Relaxed structures from a DFT study of Me-amd adsorbed on Al/Ni-terminated NiAl(110) precovered with 4.3 CN per nm²

They can include metastable forms and reference structures, such as a clean host or a free molecule. Learned potentials proposed many of the starting structures, and made any amorphous part.

A slab (Al32C8H9N6Ni32), relaxed in rev-vdW-DF2 with the first 32 atoms held:
87
Lattice="9.9787 0 0 -3.3262 9.408 0 0 0 25" pbc="T T F"
Ni 0 0 6
Al 2.495 0 6
Ni 4.989 0 6
Al 7.484 0 6
Al -0.832 2.352 6
Ni 1.663 2.352 6
Al 4.158 2.352 6
Ni 6.652 2.352 6
Ni -1.663 4.704 6
Al 0.832 4.704 6
Ni 3.326 4.704 6
Al 5.821 4.704 6
Al -2.495 7.056 6
Ni 0 7.056 6
Al 2.495 7.056 6
Ni 4.989 7.056 6
Al 0.832 1.176 8.037
Ni 3.326 1.176 8.037
Al 5.821 1.176 8.037
Ni 8.316 1.176 8.037
Ni 0 3.528 8.037
Al 2.495 3.528 8.037
Ni 4.989 3.528 8.037
Al 7.484 3.528 8.037
Al -0.832 5.88 8.037
Ni 1.663 5.88 8.037
Al 4.158 5.88 8.037
Ni 6.653 5.88 8.037
Ni -1.663 8.232 8.037
Al 0.832 8.232 8.037
Ni 3.326 8.232 8.037
Al 5.821 8.232 8.037
Al 2.484 0.004 10.017
Al -0.817 2.338 10.027
Al 4.147 2.386 10.025
Al 0.816 4.695 10.007
Al 5.837 4.695 10.01
Al 2.514 7.08 10.025
Al 7.476 7.056 10.042
Al 4.139 9.399 10.01
Ni 4.951 0.013 10.1
Ni 6.65 2.325 10.107
Ni 1.663 2.375 10.086
Ni -1.657 4.696 10.106
Ni 3.376 4.765 10.073
Ni -0.01 7.059 10.088
Ni 6.616 9.362 10.117
Ni 4.987 7.059 10.24
Ni 1.657 5.867 11.863
Ni 6.634 5.857 11.948
Ni 8.378 1.076 11.981
Ni 3.217 1.289 11.994
Ni 0.086 3.506 12.04
Ni 4.945 3.587 11.983
Ni -1.706 8.258 11.968
Ni 3.304 8.267 11.95
Al 0.797 1.19 12.075
Al 5.627 1.254 12.118
Al 7.612 3.374 12.079
Al 2.534 3.594 12.086
Al 0.9 8.12 12.133
Al -0.904 5.942 12.184
Al 4.08 5.964 12.414
Al 5.86 8.16 12.443
C 2.903 0.091 13.318
C 7.322 0.456 13.325
C 6.329 4.683 13.298
C -0.208 4.409 13.605
N 6.227 0.192 13.798
N 6.381 3.548 13.756
N -0.313 8.383 13.804
N -0.586 5.312 14.289
N 4.131 6.225 14.342
N 5.757 7.896 14.375
H 2.328 5.167 14.454
H 0.313 0.19 14.571
C 4.995 7.001 15.011
C 3.166 5.436 15.114
C 6.633 8.748 15.185
H 3.608 4.5 15.501
H -2.441 8.216 15.52
H 2.731 6.009 15.946
H 6.103 9.174 16.05
C 5.121 6.856 16.507
H 4.795 5.867 16.841
H 6.162 6.995 16.819
H 4.511 7.612 17.028

A slab (Al32C8H9N6Ni32), relaxed in rev-vdW-DF2 with the first 32 atoms held:
87
Lattice="9.9787 0 0 -3.3262 9.408 0 0 0 25" pbc="T T F"
Ni 0 0 6
Al 2.495 0 6
Ni 4.989 0 6
Al 7.484 0 6
Al -0.832 2.352 6
Ni 1.663 2.352 6
Al 4.158 2.352 6
Ni 6.652 2.352 6
Ni -1.663 4.704 6
Al 0.832 4.704 6
Ni 3.326 4.704 6
Al 5.821 4.704 6
Al -2.495 7.056 6
Ni 0 7.056 6
Al 2.495 7.056 6
Ni 4.989 7.056 6
Al 0.832 1.176 8.037
Ni 3.326 1.176 8.037
Al 5.821 1.176 8.037
Ni 8.316 1.176 8.037
Ni 0 3.528 8.037
Al 2.495 3.528 8.037
Ni 4.989 3.528 8.037
Al 7.484 3.528 8.037
Al -0.832 5.88 8.037
Ni 1.663 5.88 8.037
Al 4.158 5.88 8.037
Ni 6.653 5.88 8.037
Ni -1.663 8.232 8.037
Al 0.832 8.232 8.037
Ni 3.326 8.232 8.037
Al 5.821 8.232 8.037
Al -0.807 2.317 10.031
Al 4.155 2.389 10.016
Al 0.845 4.686 9.992
Al 5.849 4.708 10.02
Ni 0.006 7.074 10.03
Al 2.521 7.084 10.033
Al -0.852 9.388 10.016
Al 4.134 9.404 10.012
Ni 4.945 0.022 10.106
Ni 1.676 2.338 10.068
Ni 6.663 2.351 10.131
Ni -1.634 4.639 10.094
Ni 3.384 4.769 10.088
Al 7.478 7.025 10.065
Ni 6.61 9.344 10.148
Ni 4.991 7.059 10.278
Ni 1.655 5.85 11.87
Ni 8.345 1.091 11.985
Ni 3.222 1.258 11.95
Ni 0.076 3.545 12.018
Ni 4.932 3.618 12.003
Ni 6.683 5.81 11.973
Ni -1.694 8.211 11.984
Ni 3.301 8.284 11.96
Al 0.795 1.189 12.094
Al 5.624 1.275 12.114
Al 2.506 3.575 12.09
Al -0.805 5.871 12.063
Al 0.9 8.098 12.137
Al 7.658 3.442 12.152
Al 4.074 5.966 12.408
Al 5.874 8.147 12.451
C 2.913 0.078 13.3
C 7.304 0.503 13.352
C 5.978 4.181 13.379
C 0.582 3.036 13.735
N 6.21 0.227 13.818
N -0.312 8.383 13.815
N 7.04 4.396 13.932
N 4.096 6.256 14.322
H 2.235 5.292 14.395
N 5.773 7.874 14.373
H 0.383 0.137 14.584
N 0.945 2.692 14.806
C 4.967 7.01 15.003
C 3.076 5.511 15.072
C 6.644 8.722 15.195
H 3.451 4.547 15.455
H -2.466 8.171 15.589
H 2.662 6.102 15.902
H 6.093 9.193 16.022
C 5.044 6.889 16.503
H 4.684 5.913 16.842
H 6.077 7.012 16.846
H 4.435 7.668 16.99

A slab (Al32C8H9N6Ni32), relaxed in rev-vdW-DF2 with the first 32 atoms held:
87
Lattice="9.9787 0 0 -3.3262 9.408 0 0 0 25" pbc="T T F"
Ni 0 0 6
Al 2.495 0 6
Ni 4.989 0 6
Al 7.484 0 6
Al -0.832 2.352 6
Ni 1.663 2.352 6
Al 4.158 2.352 6
Ni 6.652 2.352 6
Ni -1.663 4.704 6
Al 0.832 4.704 6
Ni 3.326 4.704 6
Al 5.821 4.704 6
Al -2.495 7.056 6
Ni 0 7.056 6
Al 2.495 7.056 6
Ni 4.989 7.056 6
Al 0.832 1.176 8.037
Ni 3.326 1.176 8.037
Al 5.821 1.176 8.037
Ni 8.316 1.176 8.037
Ni 0 3.528 8.037
Al 2.495 3.528 8.037
Ni 4.989 3.528 8.037
Al 7.484 3.528 8.037
Al -0.832 5.88 8.037
Ni 1.663 5.88 8.037
Al 4.158 5.88 8.037
Ni 6.653 5.88 8.037
Ni -1.663 8.232 8.037
Al 0.832 8.232 8.037
Ni 3.326 8.232 8.037
Al 5.821 8.232 8.037
Al -0.799 2.323 10.03
Al 4.163 2.388 10.027
Al 0.843 4.684 9.999
Al 5.854 4.701 10.026
Al 7.487 7.036 10.05
Ni 0.004 7.075 10.033
Al 2.52 7.074 10.028
Al -0.847 9.395 10.017
Al 4.135 9.39 10.007
Ni 4.948 0.015 10.106
Ni 1.688 2.347 10.078
Ni 6.666 2.328 10.122
Ni -1.639 4.647 10.091
Ni 3.391 4.768 10.091
Ni 6.618 9.355 10.139
Ni 5.002 7.058 10.261
Ni 1.653 5.849 11.876
Ni 8.36 1.062 11.963
Ni 3.228 1.252 11.966
Ni 0.059 3.554 12.036
Ni 4.951 3.589 11.993
Ni 6.678 5.846 11.995
Ni -1.698 8.225 11.979
Ni 3.3 8.247 11.954
Al 0.8 1.201 12.098
Al 5.634 1.252 12.125
Al 7.627 3.39 12.12
Al 2.528 3.579 12.099
Al -0.819 5.867 12.07
Al 0.894 8.092 12.139
Al 4.085 5.955 12.414
Al 5.867 8.158 12.467
C 2.92 0.071 13.315
C 7.323 0.44 13.32
C 6.323 4.669 13.34
N 6.226 0.159 13.782
C 0.527 3.024 13.756
N 6.35 3.527 13.782
N -0.309 8.377 13.832
N 4.094 6.23 14.333
H 2.247 5.242 14.408
N 5.736 7.887 14.39
H 0.324 0.166 14.601
N 0.865 2.672 14.832
C 4.947 7.007 15.016
C 3.088 5.468 15.083
C 6.597 8.746 15.212
H 3.48 4.507 15.457
H -2.505 8.205 15.604
H 2.669 6.045 15.919
H 6.042 9.209 16.04
C 5.024 6.883 16.516
H 4.696 5.894 16.85
H 6.05 7.04 16.865
H 4.387 7.639 17.005

A slab (Al32C4N4Ni32), relaxed in rev-vdW-DF2 with the first 32 atoms held:
72
Lattice="9.9787 0 0 -3.3262 9.408 0 0 0 25" pbc="T T F"
Ni 0 0 6
Al 2.495 0 6
Ni 4.989 0 6
Al 7.484 0 6
Al -0.832 2.352 6
Ni 1.663 2.352 6
Al 4.158 2.352 6
Ni 6.652 2.352 6
Ni -1.663 4.704 6
Al 0.832 4.704 6
Ni 3.326 4.704 6
Al 5.821 4.704 6
Al -2.495 7.056 6
Ni 0 7.056 6
Al 2.495 7.056 6
Ni 4.989 7.056 6
Al 0.832 1.176 8.037
Ni 3.326 1.176 8.037
Al 5.821 1.176 8.037
Ni 8.316 1.176 8.037
Ni 0 3.528 8.037
Al 2.495 3.528 8.037
Ni 4.989 3.528 8.037
Al 7.484 3.528 8.037
Al -0.832 5.88 8.037
Ni 1.663 5.88 8.037
Al 4.158 5.88 8.037
Ni 6.653 5.88 8.037
Ni -1.663 8.232 8.037
Al 0.832 8.232 8.037
Ni 3.326 8.232 8.037
Al 5.821 8.232 8.037
Al 2.492 0.001 10.04
Al -0.814 2.353 10.03
Al 4.163 2.378 10.023
Al 0.812 4.705 10.025
Ni 3.353 4.729 10.024
Al 5.841 4.694 10.024
Al 2.489 7.069 10.027
Al 7.468 7.052 10.049
Al 4.135 9.401 10.034
Ni 6.661 2.331 10.112
Ni 1.674 2.382 10.092
Ni 8.314 4.705 10.139
Ni 4.971 7.042 10.089
Ni -0.026 7.05 10.13
Ni 1.637 9.406 10.125
Ni 6.644 9.406 10.078
Ni 1.653 5.873 11.913
Ni 8.421 1.096 12.003
Ni 3.254 1.33 11.997
Ni 0.102 3.489 12.036
Ni 4.957 3.58 11.988
Ni 6.542 5.912 12.026
Ni -1.764 8.246 12.004
Ni 3.312 8.184 12.012
Al 0.834 1.193 12.11
Al 5.656 1.247 12.124
Al 7.617 3.376 12.103
Al 2.541 3.61 12.129
Al 5.825 8.201 12.132
Al 4.066 5.912 12.158
Al -0.955 5.96 12.217
Al 0.887 8.135 12.155
C 2.841 0.124 13.293
C 7.363 0.417 13.322
C 6.311 4.688 13.348
C -0.12 4.444 13.577
N 6.253 0.162 13.765
N 6.449 3.559 13.788
N -0.377 8.402 13.751
N -0.514 5.393 14.19
